Relaxed crystal structures

GaBrCl2 (C2/m), relaxed in rev-vdW-DF2:
{"group": "C2/m", "cell": {"a": 11.914, "b": 7.027, "c": 7.127, "beta": 124.81}, "sites": [["Ga", "4i", 0.1589, 0, 0.2317], ["Br", "4i", 0.1897, 0, 0.5793], ["Cl", "4g", 0, 0.2346, 0], ["Cl", "4i", 0.3236, 0, 0.1924]]}

HgGaCl4 (P-1), relaxed in rev-vdW-DF2:
{"group": "P-1", "cell": {"a": 6.518, "b": 6.378, "c": 8.968, "alpha": 93.05, "beta": 89.66, "gamma": 118.08}, "sites": [["Hg", "2i", -0.0068, -0.0988, 0.1234], ["Ga", "2i", 0.6501, 0.303, 0.2458], ["Cl", "2i", 0.3363, 0.3127, 0.3252], ["Cl", "2i", 0.6693, 0.3273, 1.0023], ["Cl", "2i", 0.9691, 0.6406, 0.3352], ["Cl", "2i", 0.6758, 0.0019, 0.3308]]}

HgGaCl4 (C2/m), relaxed in rev-vdW-DF2:
{"group": "C2/m", "cell": {"a": 13.135, "b": 6.836, "c": 8.794, "beta": 113.78}, "sites": [["Hg", "4i", 0.0305, 0, 0.8773], ["Ga", "4i", 0.2104, 0, 0.6708], ["Cl", "8j", 0.1206, 0.2492, 0.7288], ["Cl", "4i", 0.1849, 0, 0.4084], ["Cl", "4i", 0.3855, 0, 0.8325]]}

GaTeCl7 (P3), relaxed in rev-vdW-DF2:
{"group": "P3", "cell": {"a": 7.392, "c": 6.236}, "sites": [["Ga", "1a", 0, 0, 0], ["Te", "1b", "1/3", "2/3", 0.1647], ["Cl", "1a", 0, 0, 0.3436], ["Cl", "3d", 0.0179, 0.5156, 0.3599], ["Cl", "3d", 0.1392, 0.3181, 0.855]]}

AuGaCl4 (C2/m), relaxed in rev-vdW-DF2:
{"group": "C2/m", "cell": {"a": 15.651, "b": 7.42, "c": 6.47, "beta": 114.83}, "sites": [["Au", "4g", 0, 0.2387, 0], ["Ga", "4i", 0.2113, 0, 0.3087], ["Cl", "8j", 0.1561, 0.2412, 0.0642], ["Cl", "4i", 0.3624, 0, 0.4381], ["Cl", "4i", 0.1409, 0, 0.5314]]}

AuGaCl4 (P-1), relaxed in rev-vdW-DF2:
{"group": "P-1", "cell": {"a": 7.603, "b": 6.937, "c": 7.242, "alpha": 118.75, "beta": 89.04, "gamma": 89.44}, "sites": [["Au", "2i", -0.0024, 0.2314, 0.0018], ["Ga", "2i", 0.3249, 0.164, 0.3308], ["Cl", "2i", 0.2863, 0.3029, 0.1031], ["Cl", "2i", 0.2916, -0.2027, 0.0989], ["Cl", "2i", 0.5967, 0.2072, 0.417], ["Cl", "2i", 0.1135, 0.2788, 0.5623]]}

HgGaCl4 (C2/m), relaxed in rev-vdW-DF2:
{"group": "C2/m", "cell": {"a": 15.572, "b": 9.377, "c": 6.336, "beta": 129.1}, "sites": [["Hg", "4i", 0.1055, 0, 0.1292], ["Ga", "4i", 0.3239, 0, 0.0487], ["Cl", "4i", 0.3096, 0, 0.3926], ["Cl", "4i", 0.151, 0, 0.6749], ["Cl", "8j", 0.4149, 0.1915, 0.1068]]}

HgGaCl4 (P-1), relaxed in rev-vdW-DF2:
{"group": "P-1", "cell": {"a": 6.265, "b": 6.628, "c": 8.215, "alpha": 73.17, "beta": 81.91, "gamma": 83.69}, "sites": [["Hg", "2i", -0.0406, 0.3109, 0.5921], ["Ga", "2i", 0.25, 0.8374, 0.8205], ["Cl", "2i", 0.0964, 0.0751, 0.2631], ["Cl", "2i", 0.342, 0.1457, 0.8189], ["Cl", "2i", 0.2254, 0.6003, 0.0679], ["Cl", "2i", 0.4281, 0.7138, 0.6167]]}

AgGaCl4 (P-1), relaxed in rev-vdW-DF2:
{"group": "P-1", "cell": {"a": 8.122, "b": 8.908, "c": 6.165, "alpha": 132.19, "beta": 85.7, "gamma": 95.79}, "sites": [["Ag", "2i", -0.0234, 0.2154, -0.0639], ["Ga", "2i", 0.2667, 0.3154, 0.4611], ["Cl", "2i", 0.2704, 0.3368, 0.1219], ["Cl", "2i", 0.2938, -0.3714, -0.1037], ["Cl", "2i", 0.4499, 0.1328, 0.4003], ["Cl", "2i", 0.0053, 0.1893, 0.4422]]}

CdGaCl4 (P-1), relaxed in rev-vdW-DF2:
{"group": "P-1", "cell": {"a": 6.265, "b": 6.698, "c": 8.178, "alpha": 73.05, "beta": 82.16, "gamma": 84.04}, "sites": [["Cd", "2i", -0.0062, 0.3365, 0.6367], ["Ga", "2i", 0.2343, 0.8389, 0.8112], ["Cl", "2i", 0.0999, 0.0655, 0.2677], ["Cl", "2i", 0.3347, 0.1442, 0.8188], ["Cl", "2i", 0.2284, 0.6034, 0.0654], ["Cl", "2i", 0.4275, 0.7111, 0.6194]]}

HgGaCl4 (P-1), relaxed in PBE+D3:
{"group": "P-1", "cell": {"a": 6.294, "b": 6.678, "c": 8.25, "alpha": 72.57, "beta": 81.84, "gamma": 83.92}, "sites": [["Hg", "2i", -0.0383, 0.3113, 0.5946], ["Ga", "2i", 0.2483, 0.8374, 0.8199], ["Cl", "2i", 0.0952, 0.0735, 0.2627], ["Cl", "2i", 0.3427, 0.1433, 0.8164], ["Cl", "2i", 0.2236, 0.6025, 0.0687], ["Cl", "2i", 0.4237, 0.7135, 0.6192]]}
